Relaxed structures: In0.9375Ga0.0625As/InAs0.5P0.5 on AlP0.25Sb0.75(001)

Each layer is strained to the substrate's lattice, and an alloy is one quasirandom cell.

Bulk In0.9375Ga0.0625As, strained in its (001) plane (In0.9375Ga0.0625As), relaxed in r2SCAN+rVV10:
{"group": "P-4m2", "cell": {"a": 8.47, "c": 12.275}, "sites": [["As", "4j", 0, 0.2499, 0.375], ["As", "4j", 0, 0.2512, 0.8726], ["As", "4k", 0.25, 0.5, 0.125], ["As", "4k", 0.2616, 0.5, 0.6176], ["Ga", "1c", 0.5, 0.5, 0.5], ["In", "1a", 0, 0, 0], ["In", "1b", 0.5, 0.5, 0], ["In", "1d", 0, 0, 0.5], ["In", "2g", 0, 0.5, 0.5], ["In", "2g", 0, 0.5, 0.9995], ["In", "8l", 0.2521, 0.2526, 0.7476]]}

Bulk InAs0.5P0.5, strained in its (001) plane (InAs0.5P0.5), relaxed in r2SCAN+rVV10:
{"group": "C2", "cell": {"a": 11.978, "b": 11.978, "c": 11.956, "beta": 90.0}, "sites": [["As", "4c", 0.125, 0.8732, 0.8732], ["As", "4c", 0.1251, 0.3768, 0.8726], ["As", "4c", 0.1267, 0.125, 0.623], ["As", "4c", 0.1269, 0.125, 0.1271], ["In", "2a", 0, 0.2502, 0], ["In", "2a", 0, 0.7443, 0], ["In", "2b", 0, 0.2557, 0.5], ["In", "2b", 0, 0.7497, 0.5], ["In", "4c", 0.0026, 0.5029, 0.2542], ["In", "4c", 0.0028, 0.997, 0.2542], ["In", "4c", 0.2443, 0.75, 0.2503], ["In", "4c", 0.2469, 0.5027, 0.004], ["In", "4c", 0.2471, 0.4974, 0.5038], ["In", "4c", 0.2497, 0.7501, 0.7419], ["P", "4c", 0.123, 0.625, 0.1272], ["P", "4c", 0.1233, 0.625, 0.6229], ["P", "4c", 0.125, 0.3769, 0.3769], ["P", "4c", 0.1251, 0.8732, 0.3774]]}

A superlattice of the two layers (38 As, 1 Ga, 47 In and 10 P atoms), relaxed in r2SCAN:
96
Lattice="8.4697 0 0 0 8.4697 0 0 0 36.345" pbc="T T T"
In 0.012 0 0.793
In 0.002 4.236 0.807
In 4.232 4.268 0.778
In 4.222 8.437 0.765
As 2.125 0.007 2.339
As 6.344 -0.001 2.305
As 2.125 4.228 2.34
As 6.344 4.236 2.324
In 2.125 2.117 3.897
In 6.344 2.113 3.857
In 2.118 6.352 3.864
In 6.352 6.357 3.852
As 4.257 2.116 5.436
As 8.447 2.116 5.421
As 4.24 6.354 5.392
As 8.464 6.354 5.39
In 8.443 4.253 6.947
In 8.443 8.452 6.949
In 4.261 4.256 6.952
In 4.261 8.449 6.954
As 2.116 0 8.446
As 2.116 4.234 8.446
As 6.353 4.334 8.542
As 6.353 8.37 8.542
In 2.117 2.117 9.976
In 6.352 2.117 9.975
In 2.117 6.353 9.975
Ga 6.353 6.353 9.976
As 4.336 6.354 11.412
As 8.369 6.354 11.409
As 4.237 2.115 11.504
As 8.468 2.115 11.504
In 4.256 4.258 12.998
In 8.449 4.26 12.995
In 4.261 8.446 13.005
In 8.444 8.444 13.002
As 2.116 4.253 14.513
As 2.116 8.451 14.515
As 6.354 4.235 14.56
As 6.354 8.469 14.58
In 2.107 2.118 16.049
In 6.363 2.127 16.107
In 6.352 6.342 16.104
In 2.118 6.352 16.074
As 0.019 2.127 17.639
As 4.216 2.128 17.608
As 0.012 6.341 17.626
As 4.224 6.342 17.625
In 4.228 0.005 19.137
In 0.045 4.246 19.194
In 4.192 4.231 19.174
In 0.007 8.458 19.159
P 2.127 4.244 20.674
As 6.345 4.242 20.678
As 2.126 8.462 20.694
As 6.343 8.462 20.683
In 6.351 2.119 22.205
In 2.12 2.17 22.157
In 2.157 6.301 22.19
In 6.31 6.349 22.236
As 0.017 2.134 23.717
As 4.219 2.133 23.719
As 0.014 6.335 23.708
P 4.218 6.335 23.699
In 4.232 4.285 25.222
In 4.187 8.418 25.173
In 0.051 8.466 25.224
In 0.001 4.239 25.273
P 2.133 4.25 26.686
P 6.336 4.251 26.684
P 2.135 8.454 26.69
As 6.337 8.455 26.685
In 2.163 2.12 28.103
In 6.304 2.166 28.149
In 2.121 6.348 28.147
In 6.35 6.305 28.194
As 0.015 2.133 29.616
P 4.218 2.135 29.613
P 0.016 6.334 29.606
P 4.22 6.337 29.61
In 4.232 8.468 31.021
In 4.185 4.239 31.074
In 0.052 4.285 31.125
In 0.001 8.417 31.072
P 2.136 4.256 32.598
As 6.336 4.254 32.581
As 6.334 8.45 32.583
As 2.135 8.453 32.585
In 2.12 2.159 34.05
In 6.351 2.119 34.088
In 2.175 6.316 34.109
In 6.294 6.35 34.149
As 0.012 2.124 35.605
As 4.224 2.124 35.609
As 0.012 6.347 35.606
P 4.222 6.346 35.638
